Relaxed surfaces of Zr3GaC (Cmcm)

Miller indices refer to the conventional cell with roughly a = 3.4 Å, b = 11.6 Å, c = 9.1 Å. A slab's termination, or an adsorbate's site, needn't be the most stable one. Unless it was free, the lattice is the bulk crystal's, which may come from another functional.

A (010) slab with OH added as an adsorbate (8 C, 8 Ga, 1 H, 1 O and 24 Zr atoms), relaxed in RPBE with the first 22 atoms held:
42
Lattice="6.8767 0 0 0 9.1034 0 0 0 26.5854" pbc="T T F"
Ga 0 2.276 6.427
Ga 3.438 2.276 6.427
Zr 0 5.038 7.706
Zr 3.438 5.038 7.706
Zr 0 8.617 7.706
Zr 3.438 8.617 7.706
Zr 1.719 2.276 8.627
Zr 5.158 2.276 8.627
C 1.719 4.587 9.097
C 5.158 4.587 9.097
C 1.719 9.068 9.097
C 5.158 9.068 9.097
Zr 1.719 6.828 9.766
Zr 5.158 6.828 9.766
Zr 0 0.401 10.612
Zr 3.438 0.401 10.612
Zr 0 4.151 10.612
Zr 3.438 4.151 10.612
Ga 1.719 2.276 12.019
Ga 5.158 2.276 12.019
Ga 0 6.828 12.067
Ga 3.438 6.828 12.067
Zr 1.735 4.967 13.504
Zr 5.142 4.967 13.504
Zr 1.735 8.687 13.505
Zr 5.142 8.687 13.505
Zr 0 2.275 14.2
Zr 3.438 2.275 14.353
C 3.438 0.03 15.039
C 0 0.071 14.996
C 0 4.48 14.994
C 3.438 4.52 15.038
Zr 0 6.827 15.476
Zr 3.438 6.826 15.567
Zr 1.69 0.544 16.406
Zr 5.187 0.544 16.406
Zr 1.688 4.004 16.404
Zr 5.189 4.004 16.404
O 0 2.268 17.484
Ga 1.642 6.822 17.699
Ga 5.235 6.822 17.699
H 0 2.274 18.459

A (130) slab with OH added as an adsorbate (8 C, 8 Ga, 1 H, 1 O and 24 Zr atoms), relaxed in RPBE with the first 20 atoms held:
42
Lattice="7.7791 0 0 0 9.1034 0 0 0 23.9681" pbc="T T F"
Ga 2.066 6.828 6.327
Zr 4.976 6.828 6.632
Zr 7.632 4.944 6.652
Zr 7.632 8.711 6.652
C 5.482 0.008 6.881
C 5.482 4.543 6.881
Ga 1.011 2.276 7.215
Zr 3.267 0.423 7.261
Zr 3.267 4.128 7.261
Zr 5.915 2.276 7.384
Ga 0.002 6.828 8.751
Zr 2.909 6.828 9.116
Zr 5.516 4.986 9.193
Zr 5.516 8.669 9.193
C 3.239 0.016 9.495
C 3.239 4.536 9.495
Zr 0.988 0.439 9.686
Zr 0.988 4.112 9.686
Zr 3.72 2.276 9.862
Ga 6.549 2.276 10.108
Ga 5.38 6.828 11.369
Zr 0.447 6.827 11.605
Zr 3.17 4.997 11.786
Zr 3.17 8.658 11.786
C 0.922 4.569 11.98
C 0.922 9.086 11.98
Zr 6.423 0.418 12.266
Zr 1.254 2.276 12.319
Zr 6.423 4.133 12.266
Ga 4.173 2.276 12.713
Zr 5.997 6.827 14.087
Zr 0.901 4.964 14.211
Zr 0.901 8.69 14.211
Ga 3.161 6.828 14.322
C 6.449 4.573 14.542
C 6.449 9.082 14.542
Zr 4.322 0.473 14.889
Zr 6.927 2.276 14.852
Zr 4.322 4.079 14.889
Ga 1.945 2.276 15.075
O 5.08 2.275 16.193
H 5.099 2.275 17.164

A (130) slab with OH added as an adsorbate (8 C, 8 Ga, 1 H, 1 O and 24 Zr atoms), relaxed in RPBE with the first 20 atoms held:
42
Lattice="7.7791 0 0 0 9.1034 0 0 0 23.9681" pbc="T T F"
Ga 2.066 6.828 6.327
Zr 4.976 6.828 6.632
Zr 7.632 4.944 6.652
Zr 7.632 8.711 6.652
C 5.482 0.008 6.881
C 5.482 4.543 6.881
Ga 1.011 2.276 7.215
Zr 3.267 0.423 7.261
Zr 3.267 4.128 7.261
Zr 5.915 2.276 7.384
Ga 0.002 6.828 8.751
Zr 2.909 6.828 9.116
Zr 5.516 4.986 9.193
Zr 5.516 8.669 9.193
C 3.239 0.016 9.495
C 3.239 4.536 9.495
Zr 0.988 0.439 9.686
Zr 0.988 4.112 9.686
Zr 3.72 2.276 9.862
Ga 6.549 2.276 10.108
Ga 5.381 6.827 11.413
Zr 0.435 6.827 11.618
Zr 3.171 4.973 11.774
Zr 3.171 8.682 11.774
C 0.935 4.568 11.998
C 0.935 9.088 11.997
Zr 6.449 0.439 12.282
Zr 6.449 4.113 12.282
Zr 1.277 2.276 12.367
Ga 4.178 2.276 12.688
Ga 3.321 6.828 14.085
Zr 6.146 6.828 14.157
Zr 0.897 5.018 14.265
Zr 0.898 8.637 14.265
C 6.436 0.059 14.563
C 6.436 4.493 14.563
Zr 4.298 0.404 14.79
Zr 6.98 2.276 14.841
Zr 4.297 4.147 14.79
Ga 2.101 2.276 15.135
O 0.286 6.828 15.514
H 0.094 6.831 16.467

A (130) slab with OH added as an adsorbate (8 C, 8 Ga, 1 H, 1 O and 24 Zr atoms), relaxed in RPBE with the first 20 atoms held:
42
Lattice="7.7791 0 0 0 9.1034 0 0 0 23.9681" pbc="T T F"
Ga 2.066 6.828 6.327
Zr 4.976 6.828 6.632
Zr 7.632 4.944 6.652
Zr 7.632 8.711 6.652
C 5.482 0.008 6.881
C 5.482 4.543 6.881
Ga 1.011 2.276 7.215
Zr 3.267 0.423 7.261
Zr 3.267 4.128 7.261
Zr 5.915 2.276 7.384
Ga 0.002 6.828 8.751
Zr 2.909 6.828 9.116
Zr 5.516 4.986 9.193
Zr 5.516 8.669 9.193
C 3.239 0.016 9.495
C 3.239 4.536 9.495
Zr 0.988 0.439 9.686
Zr 0.988 4.112 9.686
Zr 3.72 2.276 9.862
Ga 6.549 2.276 10.108
Ga 5.377 6.826 11.39
Zr 0.447 6.829 11.607
Zr 3.177 4.962 11.773
Zr 3.159 8.665 11.758
C 0.919 4.572 11.967
C 0.918 9.095 11.979
Zr 6.411 0.421 12.279
Zr 1.233 2.282 12.323
Zr 6.418 4.117 12.277
Ga 4.149 2.241 12.787
Zr 6.06 6.823 14.114
Zr 0.907 4.967 14.202
Ga 3.177 6.831 14.17
Zr 0.912 8.688 14.2
C 6.472 4.568 14.601
C 6.499 9.091 14.57
Zr 6.975 2.287 14.808
Zr 4.316 4.179 14.815
Ga 2.101 2.292 15.085
Zr 4.381 0.359 15.19
O 4.373 0.043 17.119
H 4.728 8.887 17.976

A (130) slab with N added as an adsorbate (6 C, 6 Ga, 1 N and 18 Zr atoms), relaxed in RPBE with the first 16 atoms held:
31
Lattice="7.7791 0 0 0 9.1034 0 0 0 21.3941" pbc="T T F"
Ga 2.086 6.828 6.287
Zr 7.647 4.891 6.6
Zr 7.647 8.764 6.6
Zr 5.082 6.828 6.719
C 5.53 0.024 6.951
C 5.53 4.527 6.951
Ga 1.058 2.276 7.147
Zr 3.323 0.423 7.25
Zr 3.323 4.129 7.25
Zr 5.978 2.276 7.517
Ga 7.735 6.828 8.622
Zr 2.827 6.828 9.06
Zr 5.504 5.021 9.312
Zr 5.504 8.634 9.312
C 3.22 0 9.447
C 3.22 4.552 9.447
Zr 0.944 0.468 9.573
Zr 0.944 4.084 9.573
Zr 3.655 2.276 9.802
Ga 6.52 2.276 10.191
Zr 0.415 6.828 11.403
Zr 3.105 4.96 11.654
Ga 5.332 6.828 11.727
Zr 3.105 8.695 11.654
C 0.891 4.593 11.893
C 0.891 9.062 11.892
Zr 1.29 2.276 12.268
Zr 6.61 0.496 12.445
Zr 6.61 4.056 12.445
Ga 4.117 2.276 12.6
N 7.204 2.276 13.274

A (130) slab with N added as an adsorbate (6 C, 6 Ga, 1 N and 18 Zr atoms), relaxed in RPBE with the first 16 atoms held:
31
Lattice="7.7791 0 0 0 9.1034 0 0 0 21.3941" pbc="T T F"
Ga 2.086 6.828 6.287
Zr 7.647 4.891 6.6
Zr 7.647 8.764 6.6
Zr 5.082 6.828 6.719
C 5.53 0.024 6.951
C 5.53 4.527 6.951
Ga 1.058 2.276 7.147
Zr 3.323 0.423 7.25
Zr 3.323 4.129 7.25
Zr 5.978 2.276 7.517
Ga 7.735 6.828 8.622
Zr 2.827 6.828 9.06
Zr 5.504 5.021 9.312
Zr 5.504 8.634 9.312
C 3.22 0 9.447
C 3.22 4.552 9.447
Zr 0.908 0.508 9.55
Zr 0.907 4.043 9.549
Zr 3.619 2.276 9.808
Ga 6.452 2.275 10.278
Zr 0.581 6.827 11.401
N 2.666 6.828 11.468
Zr 3.102 4.866 11.652
Ga 5.519 6.827 11.691
Zr 3.103 8.789 11.652
C 0.868 0.035 11.903
C 0.868 4.515 11.902
Zr 1.262 2.275 12.178
Zr 6.52 0.322 12.294
Zr 6.52 4.228 12.294
Ga 4.41 2.275 12.653

A (010) slab with N added as an adsorbate (8 C, 8 Ga, 1 N and 24 Zr atoms), relaxed in RPBE with the first 28 atoms held:
41
Lattice="6.8767 0 0 0 9.1034 0 0 0 26.5854" pbc="T T F"
Ga 0 2.276 6.427
Ga 3.438 2.276 6.427
Zr 0 5.038 7.706
Zr 3.438 5.038 7.706
Zr 0 8.617 7.706
Zr 3.438 8.617 7.706
Zr 1.719 2.276 8.627
Zr 5.158 2.276 8.627
C 1.719 4.587 9.097
C 5.158 4.587 9.097
C 1.719 9.068 9.097
C 5.158 9.068 9.097
Zr 1.719 6.828 9.766
Zr 5.158 6.828 9.766
Zr 0 0.401 10.612
Zr 3.438 0.401 10.612
Zr 0 4.151 10.612
Zr 3.438 4.151 10.612
Ga 1.719 2.276 12.019
Ga 5.158 2.276 12.019
Ga 0 6.828 12.067
Ga 3.438 6.828 12.067
Zr 1.719 4.952 13.473
Zr 5.158 4.952 13.473
Zr 1.719 8.703 13.473
Zr 5.158 8.703 13.473
Zr 0 2.276 14.32
Zr 3.438 2.276 14.32
C 0 4.565 14.936
C 0 9.09 14.936
C 3.438 0.04 15.023
C 3.438 4.511 15.023
Zr 0 6.828 15.507
Zr 3.438 6.828 15.512
Zr 1.613 0.615 16.395
Zr 5.264 0.615 16.395
Zr 1.613 3.936 16.395
Zr 5.264 3.936 16.395
N 0 2.276 16.756
Ga 1.713 6.828 17.659
Ga 5.164 6.828 17.659

A (011) slab with N added as an adsorbate (12 C, 12 Ga, 1 N and 36 Zr atoms), relaxed in RPBE with the first 40 atoms held:
61
Lattice="6.8767 0 0 0 14.7828 0 0 0 25.061" pbc="T T F"
Zr 0 13.801 6.449
Zr 3.438 13.801 6.449
Zr 1.719 11.145 6.567
Zr 5.158 11.145 6.567
Zr 0 3.107 7.173
Zr 3.438 3.107 7.173
C 1.719 4.523 7.574
C 5.158 4.523 7.574
Ga 1.719 0.857 7.739
Ga 5.158 0.857 7.739
Ga 1.719 8.354 7.708
Ga 5.158 8.354 7.708
C 0 12.006 7.766
C 3.438 12.006 7.766
Zr 0 5.979 8.171
Zr 3.438 5.979 8.171
Zr 1.719 12.895 9.048
Zr 5.158 12.895 9.048
Zr 0 10.165 9.19
Zr 3.438 10.165 9.19
Zr 1.719 3.596 9.791
Zr 5.158 3.596 9.791
Zr 0 0.841 10.059
Zr 3.438 0.841 10.059
Zr 1.719 7.751 10.643
Zr 5.158 7.751 10.643
Ga 0 5.449 11.148
Ga 3.438 5.449 11.148
C 1.719 1.785 11.28
C 5.158 1.785 11.28
C 0 9.177 11.28
C 3.438 9.177 11.28
Ga 0 12.905 11.413
Ga 3.438 12.905 11.413
Zr 1.719 10.603 11.918
Zr 5.158 10.603 11.918
Zr 0 2.73 12.502
Zr 3.438 2.73 12.502
Zr 1.719 14.757 12.77
Zr 5.158 14.757 12.77
Zr 0.007 8.21 13.389
Zr 3.43 8.211 13.389
Zr 5.158 5.45 13.525
Zr 1.719 5.494 13.456
Zr 0.005 12.385 14.382
Zr 3.434 12.384 14.381
Ga 1.722 2.716 14.811
Ga 5.156 2.714 14.819
C 0.014 6.335 14.82
C 3.424 6.335 14.82
Ga 1.719 10.033 14.843
Ga 5.158 10.025 14.837
C 1.717 13.837 14.991
C 5.16 13.841 14.988
Zr 3.443 0.467 15.396
Zr 6.872 0.472 15.394
Zr 5.158 7.22 15.957
Zr 1.719 7.163 16.053
Zr 0.08 4.544 16.187
Zr 3.359 4.547 16.191
N 1.718 5.386 17.16

A (010) slab with C2Zr6 beyond the crystal's formula (4 C, 2 Ga and 12 Zr atoms), relaxed in r2SCAN:
18
Lattice="3.4243 0 0 0 9.026 0 0 0 23.7209" pbc="T T F"
Zr 0 5.062 7.61
Zr 0 8.477 7.61
Zr 1.712 2.257 8.509
C 1.712 4.529 8.937
C 1.712 9.01 8.937
Zr 1.712 6.77 9.622
Zr 0 0.412 10.478
Zr 0 4.101 10.478
Ga 1.712 2.257 11.836
Ga 0 6.77 11.885
Zr 1.712 4.925 13.243
Zr 1.712 8.614 13.243
Zr 0 2.257 14.099
C 0 0.016 14.784
C 0 4.497 14.784
Zr 0 6.77 15.212
Zr 1.712 0.549 16.111
Zr 1.712 3.964 16.111

A (010) slab with C2Zr6 beyond the crystal's formula (8 C, 6 Ga and 24 Zr atoms), relaxed in r2SCAN:
38
Lattice="3.4243 0 0 0 18.0521 0 0 0 26.4794" pbc="T T F"
Ga 0 11.282 7.734
Zr 0 8.533 8.945
Zr 0 5.058 8.973
Zr 0 14.031 8.95
Zr 0 17.511 8.977
Zr 1.712 2.254 9.863
Zr 1.712 11.283 9.881
C 1.712 4.518 10.302
C 1.712 8.973 10.327
C 1.712 13.59 10.332
C 1.712 18.049 10.309
Zr 1.712 6.749 11.002
Zr 1.712 15.816 11.003
Zr 0 0.421 11.849
Zr 0 4.089 11.839
Zr 0 9.417 11.842
Zr 0 13.15 11.851
Ga 1.712 2.258 13.216
Ga 1.712 11.281 13.202
Ga 0 6.771 13.278
Ga 0 15.794 13.263
Zr 1.712 4.902 14.628
Zr 1.712 8.635 14.637
Zr 1.712 13.964 14.64
Zr 1.712 17.631 14.631
Zr 0 2.236 15.476
Zr 0 11.303 15.477
C 0 4.462 16.147
C 0 0.003 16.171
C 0 9.079 16.153
C 0 13.534 16.177
Zr 0 6.769 16.599
Zr 0 15.798 16.617
Zr 1.712 0.542 17.502
Zr 1.712 4.021 17.529
Zr 1.712 9.519 17.535
Zr 1.712 12.994 17.506
Ga 1.712 6.77 18.746

A (010) slab (4 C, 4 Ga and 12 Zr atoms), relaxed in r2SCAN:
20
Lattice="3.4243 0 0 0 9.026 0 0 0 26.4794" pbc="T T F"
Ga 0 2.257 7.725
Zr 0 4.998 8.939
Zr 0 8.541 8.939
Zr 1.712 2.257 9.864
C 1.712 4.552 10.318
C 1.712 8.987 10.318
Zr 1.712 6.77 11.006
Zr 0 0.397 11.838
Zr 0 4.116 11.838
Ga 1.712 2.257 13.203
Ga 0 6.77 13.276
Zr 1.712 4.91 14.642
Zr 1.712 8.629 14.642
Zr 0 2.257 15.473
C 0 0.039 16.162
C 0 4.474 16.162
Zr 0 6.77 16.616
Zr 1.712 0.485 17.541
Zr 1.712 4.028 17.541
Ga 1.712 6.77 18.754

A (010) slab with Ga2 beyond the crystal's formula (8 C, 10 Ga and 24 Zr atoms), relaxed in r2SCAN:
42
Lattice="3.4243 0 0 0 18.0521 0 0 0 26.5767" pbc="T T F"
Ga 0 15.821 7.724
Ga 1.712 2.423 7.802
Ga 1.712 11.117 7.768
Zr 1.712 13.897 8.8
Zr 1.712 17.708 8.847
Zr 1.712 8.469 9.016
Zr 1.712 5.049 9.065
Zr 0 2.318 9.931
Zr 0 11.221 9.897
C 0 13.524 10.318
C 0 0.032 10.38
C 0 8.945 10.391
C 0 4.573 10.451
Zr 0 15.801 10.886
Zr 0 6.765 11.146
Zr 1.712 13.149 11.808
Zr 1.712 0.416 11.865
Zr 1.712 9.408 11.903
Zr 1.712 4.106 11.962
Ga 0 11.297 13.186
Ga 1.712 15.807 13.205
Ga 0 2.245 13.371
Ga 1.712 6.755 13.391
Zr 0 13.946 14.615
Zr 0 8.644 14.673
Zr 0 17.636 14.712
Zr 0 4.903 14.768
Zr 1.712 11.287 15.431
Zr 1.712 2.251 15.69
C 1.712 13.479 16.125
C 1.712 9.107 16.186
C 1.712 18.02 16.197
C 1.712 4.528 16.258
Zr 1.712 15.734 16.645
Zr 1.712 6.831 16.68
Zr 0 13.003 17.512
Zr 0 9.583 17.561
Zr 0 0.344 17.73
Zr 0 4.155 17.777
Ga 0 6.935 18.809
Ga 0 15.63 18.775
Ga 1.712 2.232 18.852

A (010) slab with Ga2Zr2 beyond the crystal's formula (8 C, 10 Ga and 26 Zr atoms), relaxed in r2SCAN:
44
Lattice="3.4243 0 0 0 18.0521 0 0 0 29.3353" pbc="T T F"
Zr 0 9.619 7.871
Ga 0 6.847 8.953
Ga 1.712 11.479 8.983
Ga 1.712 2.096 9.134
Zr 1.712 4.891 10.18
Zr 1.712 8.689 10.265
Zr 1.712 14.042 10.428
Zr 1.712 17.492 10.396
Zr 0 11.301 11.237
Zr 0 2.201 11.267
C 0 4.52 11.653
C 0 9.062 11.845
C 0 13.56 11.804
C 0 17.967 11.771
Zr 0 6.778 12.271
Zr 0 15.768 12.506
Zr 1.712 4.134 13.173
Zr 1.712 0.376 13.281
Zr 1.712 9.477 13.265
Zr 1.712 13.11 13.329
Ga 0 2.289 14.567
Ga 1.712 6.769 14.562
Ga 0 11.283 14.773
Ga 1.712 15.763 14.768
Zr 0 4.942 16.006
Zr 0 8.575 16.071
Zr 0 17.676 16.055
Zr 0 13.918 16.162
Zr 1.712 2.284 16.829
Zr 1.712 11.274 17.064
C 1.712 4.493 17.531
C 1.712 8.99 17.49
C 1.712 0.085 17.564
C 1.712 13.532 17.682
Zr 1.712 6.751 18.098
Zr 1.712 15.851 18.068
Zr 0 0.56 18.939
Zr 0 4.01 18.907
Zr 0 9.364 19.071
Zr 0 13.161 19.155
Ga 0 15.956 20.201
Ga 0 6.573 20.352
Ga 1.712 11.205 20.382
Zr 1.712 8.433 21.465

A (010) slab with Ga4Zr2 beyond the crystal's formula (8 C, 12 Ga and 26 Zr atoms), relaxed in r2SCAN:
46
Lattice="3.4243 0 0 0 18.0521 0 0 0 29.3353" pbc="T T F"
Zr 0 9.516 7.824
Ga 0 6.814 8.964
Ga 1.712 11.304 8.968
Ga 0 15.784 9.102
Ga 1.712 2.254 9.178
Zr 1.712 4.933 10.269
Zr 1.712 8.621 10.294
Zr 1.712 13.905 10.251
Zr 1.712 17.633 10.268
Zr 0 11.24 11.23
Zr 0 2.262 11.32
C 0 4.544 11.747
C 0 13.51 11.753
C 0 18.032 11.79
C 0 9.025 11.85
Zr 0 15.773 12.339
Zr 0 6.773 12.357
Zr 1.712 0.393 13.263
Zr 1.712 4.128 13.259
Zr 1.712 9.458 13.282
Zr 1.712 13.11 13.251
Ga 1.712 6.758 14.629
Ga 0 2.277 14.684
Ga 0 11.294 14.706
Ga 1.712 15.775 14.651
Zr 0 4.942 16.084
Zr 0 8.594 16.053
Zr 0 13.924 16.076
Zr 0 17.659 16.072
Zr 1.712 2.279 16.996
Zr 1.712 11.279 16.978
C 1.712 0.02 17.545
C 1.712 9.027 17.485
C 1.712 4.542 17.582
C 1.712 13.508 17.588
Zr 1.712 15.79 18.015
Zr 1.712 6.812 18.106
Zr 0 9.431 19.042
Zr 0 0.419 19.067
Zr 0 4.147 19.084
Zr 0 13.119 19.066
Ga 1.712 2.268 20.234
Ga 0 15.798 20.157
Ga 0 6.748 20.367
Ga 1.712 11.238 20.372
Zr 1.712 8.536 21.511

A (010) slab with O added as an adsorbate (8 C, 8 Ga, 1 O and 24 Zr atoms), relaxed in RPBE with the first 22 atoms held:
41
Lattice="6.8767 0 0 0 9.1034 0 0 0 26.5854" pbc="T T F"
Ga 0 2.276 6.427
Ga 3.438 2.276 6.427
Zr 0 5.038 7.706
Zr 3.438 5.038 7.706
Zr 0 8.617 7.706
Zr 3.438 8.617 7.706
Zr 1.719 2.276 8.627
Zr 5.158 2.276 8.627
C 1.719 4.587 9.097
C 5.158 4.587 9.097
C 1.719 9.068 9.097
C 5.158 9.068 9.097
Zr 1.719 6.828 9.766
Zr 5.158 6.828 9.766
Zr 0 0.401 10.612
Zr 3.438 0.401 10.612
Zr 0 4.151 10.612
Zr 3.438 4.151 10.612
Ga 1.719 2.276 12.019
Ga 5.158 2.276 12.019
Ga 0 6.828 12.067
Ga 3.438 6.828 12.067
Zr 1.702 4.96 13.485
Zr 5.175 4.958 13.485
Zr 1.702 8.695 13.485
Zr 5.175 8.696 13.485
Zr 0.001 2.276 14.339
Zr 3.438 2.276 14.28
C 3.438 0.002 14.947
C 3.438 4.549 14.947
C 0 0.039 15.041
C 0 4.513 15.041
Zr 0 6.828 15.532
Zr 3.439 6.828 15.492
Zr 1.79 0.582 16.379
Zr 5.084 0.583 16.38
Zr 1.791 3.97 16.38
Zr 5.085 3.969 16.38
O 3.439 2.276 16.782
Ga 1.747 6.827 17.669
Ga 5.129 6.827 17.668

A (010) slab with O added as an adsorbate (8 C, 8 Ga, 1 O and 24 Zr atoms), relaxed in RPBE with the first 22 atoms held:
41
Lattice="6.8767 0 0 0 9.1034 0 0 0 26.5854" pbc="T T F"
Ga 0 2.276 6.427
Ga 3.438 2.276 6.427
Zr 0 5.038 7.706
Zr 3.438 5.038 7.706
Zr 0 8.617 7.706
Zr 3.438 8.617 7.706
Zr 1.719 2.276 8.627
Zr 5.158 2.276 8.627
C 1.719 4.587 9.097
C 5.158 4.587 9.097
C 1.719 9.068 9.097
C 5.158 9.068 9.097
Zr 1.719 6.828 9.766
Zr 5.158 6.828 9.766
Zr 0 0.401 10.612
Zr 3.438 0.401 10.612
Zr 0 4.151 10.612
Zr 3.438 4.151 10.612
Ga 1.719 2.276 12.019
Ga 5.158 2.276 12.019
Ga 0 6.828 12.067
Ga 3.438 6.828 12.067
Zr 1.719 4.966 13.521
Zr 5.158 4.961 13.461
Zr 1.719 8.689 13.521
Zr 5.158 8.694 13.461
Zr 0.011 2.276 14.286
Zr 3.427 2.276 14.286
C 0.002 0.04 15.009
C 3.437 0.04 15.009
C 0.002 4.512 15.009
C 3.437 4.512 15.009
Zr 3.483 6.828 15.505
Zr 6.832 6.828 15.505
Zr 5.158 0.453 16.372
Zr 5.158 4.099 16.372
Zr 1.719 0.648 16.49
Zr 1.719 3.903 16.49
Ga 1.719 6.828 17.642
O 1.719 2.276 17.688
Ga 5.158 6.828 17.706

A (011) slab with O added as an adsorbate (12 C, 12 Ga, 1 O and 36 Zr atoms), relaxed in RPBE with the first 34 atoms held:
61
Lattice="6.8767 0 0 0 14.7828 0 0 0 25.061" pbc="T T F"
Zr 0 13.801 6.449
Zr 3.438 13.801 6.449
Zr 1.719 11.145 6.567
Zr 5.158 11.145 6.567
Zr 0 3.107 7.173
Zr 3.438 3.107 7.173
C 1.719 4.523 7.574
C 5.158 4.523 7.574
Ga 1.719 0.857 7.739
Ga 5.158 0.857 7.739
Ga 1.719 8.354 7.708
Ga 5.158 8.354 7.708
C 0 12.006 7.766
C 3.438 12.006 7.766
Zr 0 5.979 8.171
Zr 3.438 5.979 8.171
Zr 1.719 12.895 9.048
Zr 5.158 12.895 9.048
Zr 0 10.165 9.19
Zr 3.438 10.165 9.19
Zr 1.719 3.596 9.791
Zr 5.158 3.596 9.791
Zr 0 0.841 10.059
Zr 3.438 0.841 10.059
Zr 1.719 7.751 10.643
Zr 5.158 7.751 10.643
Ga 0 5.449 11.148
Ga 3.438 5.449 11.148
C 1.719 1.785 11.28
C 5.158 1.785 11.28
C 0 9.177 11.28
C 3.438 9.177 11.28
Ga 0 12.905 11.413
Ga 3.438 12.905 11.413
Zr 1.719 10.601 11.929
Zr 5.158 10.602 11.92
Zr 3.442 2.731 12.504
Zr 6.873 2.731 12.504
Zr 1.719 14.763 12.774
Zr 5.158 14.762 12.776
Zr 0.016 8.202 13.388
Zr 3.422 8.201 13.387
Zr 5.158 5.442 13.528
Zr 1.719 5.476 13.468
Zr 0.005 12.384 14.384
Zr 3.433 12.385 14.383
Ga 1.719 2.714 14.805
Ga 5.158 2.713 14.821
C 0.014 6.333 14.811
C 3.424 6.333 14.81
Ga 5.157 10.027 14.834
Ga 1.72 10.009 14.871
C 1.719 13.838 14.994
C 5.157 13.838 14.992
Zr 3.443 0.468 15.398
Zr 6.872 0.467 15.399
Zr 1.72 7.166 16.029
Zr 5.157 7.229 15.952
Zr 0.073 4.545 16.157
Zr 3.365 4.545 16.156
O 1.719 5.355 17.209

A (011) slab with O added as an adsorbate (12 C, 12 Ga, 1 O and 36 Zr atoms), relaxed in RPBE with the first 34 atoms held:
61
Lattice="6.8767 0 0 0 14.7828 0 0 0 25.061" pbc="T T F"
Zr 0 13.801 6.449
Zr 3.438 13.801 6.449
Zr 1.719 11.145 6.567
Zr 5.158 11.145 6.567
Zr 0 3.107 7.173
Zr 3.438 3.107 7.173
C 1.719 4.523 7.574
C 5.158 4.523 7.574
Ga 1.719 0.857 7.739
Ga 5.158 0.857 7.739
Ga 1.719 8.354 7.708
Ga 5.158 8.354 7.708
C 0 12.006 7.766
C 3.438 12.006 7.766
Zr 0 5.979 8.171
Zr 3.438 5.979 8.171
Zr 1.719 12.895 9.048
Zr 5.158 12.895 9.048
Zr 0 10.165 9.19
Zr 3.438 10.165 9.19
Zr 1.719 3.596 9.791
Zr 5.158 3.596 9.791
Zr 0 0.841 10.059
Zr 3.438 0.841 10.059
Zr 1.719 7.751 10.643
Zr 5.158 7.751 10.643
Ga 0 5.449 11.148
Ga 3.438 5.449 11.148
C 1.719 1.785 11.28
C 5.158 1.785 11.28
C 0 9.177 11.28
C 3.438 9.177 11.28
Ga 0 12.905 11.413
Ga 3.438 12.905 11.413
Zr 1.72 10.605 11.923
Zr 5.157 10.605 11.923
Zr 0 2.727 12.494
Zr 3.438 2.726 12.527
Zr 1.719 14.754 12.769
Zr 5.157 14.754 12.769
Zr 0 8.217 13.372
Zr 3.438 8.215 13.393
Zr 1.728 5.475 13.5
Zr 5.149 5.475 13.5
Zr 0 12.364 14.38
Zr 3.438 12.368 14.386
C 0 6.335 14.673
Ga 1.674 2.717 14.846
Ga 5.203 2.717 14.846
C 3.438 6.381 14.802
Ga 1.701 9.99 14.875
Ga 5.176 9.989 14.875
C 1.722 13.826 14.985
C 5.154 13.826 14.985
Zr 0 0.441 15.407
Zr 3.438 0.47 15.383
Zr 3.438 4.555 16.027
Zr 1.639 7.19 16.083
Zr 5.238 7.19 16.083
Zr 0 4.665 16.205
O 0 6.559 17.284

A (130) slab with O added as an adsorbate (8 C, 8 Ga, 1 O and 24 Zr atoms), relaxed in RPBE with the first 20 atoms held:
41
Lattice="7.7791 0 0 0 9.1034 0 0 0 23.9681" pbc="T T F"
Ga 2.066 6.828 6.327
Zr 4.976 6.828 6.632
Zr 7.632 4.944 6.652
Zr 7.632 8.711 6.652
C 5.482 0.008 6.881
C 5.482 4.543 6.881
Ga 1.011 2.276 7.215
Zr 3.267 0.423 7.261
Zr 3.267 4.128 7.261
Zr 5.915 2.276 7.384
Ga 0.002 6.828 8.751
Zr 2.909 6.828 9.116
Zr 5.516 4.986 9.193
Zr 5.516 8.669 9.193
C 3.239 0.016 9.495
C 3.239 4.536 9.495
Zr 0.988 0.439 9.686
Zr 0.988 4.112 9.686
Zr 3.72 2.276 9.862
Ga 6.549 2.276 10.108
Ga 5.384 6.828 11.391
Zr 0.458 6.827 11.607
Zr 3.173 4.99 11.77
Zr 3.173 8.665 11.77
C 0.926 4.568 11.98
C 0.926 9.087 11.98
Zr 6.426 0.419 12.273
Zr 1.256 2.276 12.289
Zr 6.426 4.132 12.273
Ga 4.158 2.276 12.704
Zr 6.022 6.827 14.106
Zr 0.924 4.957 14.204
Zr 0.924 8.697 14.204
Ga 3.174 6.827 14.268
C 6.48 4.573 14.536
C 6.48 9.082 14.536
Zr 6.953 2.276 14.911
Zr 4.397 0.552 14.974
Ga 1.973 2.276 15.033
Zr 4.397 3.999 14.974
O 5.099 2.276 15.95

A (130) slab with O added as an adsorbate (8 C, 8 Ga, 1 O and 24 Zr atoms), relaxed in RPBE with the first 20 atoms held:
41
Lattice="7.7791 0 0 0 9.1034 0 0 0 23.9681" pbc="T T F"
Ga 2.066 6.828 6.327
Zr 4.976 6.828 6.632
Zr 7.632 4.944 6.652
Zr 7.632 8.711 6.652
C 5.482 0.008 6.881
C 5.482 4.543 6.881
Ga 1.011 2.276 7.215
Zr 3.267 0.423 7.261
Zr 3.267 4.128 7.261
Zr 5.915 2.276 7.384
Ga 0.002 6.828 8.751
Zr 2.909 6.828 9.116
Zr 5.516 4.986 9.193
Zr 5.516 8.669 9.193
C 3.239 0.016 9.495
C 3.239 4.536 9.495
Zr 0.988 0.439 9.686
Zr 0.988 4.112 9.686
Zr 3.72 2.276 9.862
Ga 6.549 2.276 10.108
Ga 5.379 6.828 11.483
Zr 0.436 6.828 11.565
Zr 3.17 4.976 11.768
Zr 3.17 8.68 11.768
C 0.936 4.573 12
C 0.936 9.082 12
Zr 6.462 0.44 12.289
Zr 6.462 4.112 12.289
Zr 1.294 2.276 12.36
Ga 4.188 2.276 12.684
Ga 3.421 6.828 14.034
Zr 0.937 5.006 14.284
Zr 6.226 6.828 14.314
Zr 0.937 8.65 14.285
C 6.457 0.077 14.542
C 6.457 4.475 14.542
Zr 4.313 0.426 14.801
Zr 4.313 4.126 14.801
Zr 6.986 2.276 14.876
Ga 2.118 2.276 15.155
O 0.396 6.828 15.168
